Relaxed structures from a DFT study of gaseous FeOCl2; name: dichlorooxoiron

They can include metastable forms and fragments. An ion may have rearranged or come apart. Learned potentials proposed many of the starting structures.

The neutral form of FeOCl2 (2 Cl, 1 Fe and 1 O atoms, quintet), relaxed in ωB97X-D3(BJ):
4
pbc="F F F"
Fe 0.007 0.044 -0.008
O -0.221 -1.49 0.266
Cl -0.778 1.163 1.602
Cl 0.992 0.283 -1.86

The cation of FeOCl2 (2 Cl, 1 Fe and 1 O atoms, charge +1, sextet), relaxed in ωB97X-D3(BJ):
4
pbc="F F F"
Fe 0.012 0.372 -0.421
O -1.08 -0.695 0.551
Cl -0.241 -0.146 1.881
Cl 1.309 0.469 -2.01

The anion of FeOCl2 (2 Cl, 1 Fe and 1 O atoms, charge -1, sextet), relaxed in ωB97X-D3(BJ):
4
pbc="F F F"
Fe -0.015 -0.194 0.026
O -0.148 -1.847 0.237
Cl -0.76 1.306 1.554
Cl 0.924 0.734 -1.817
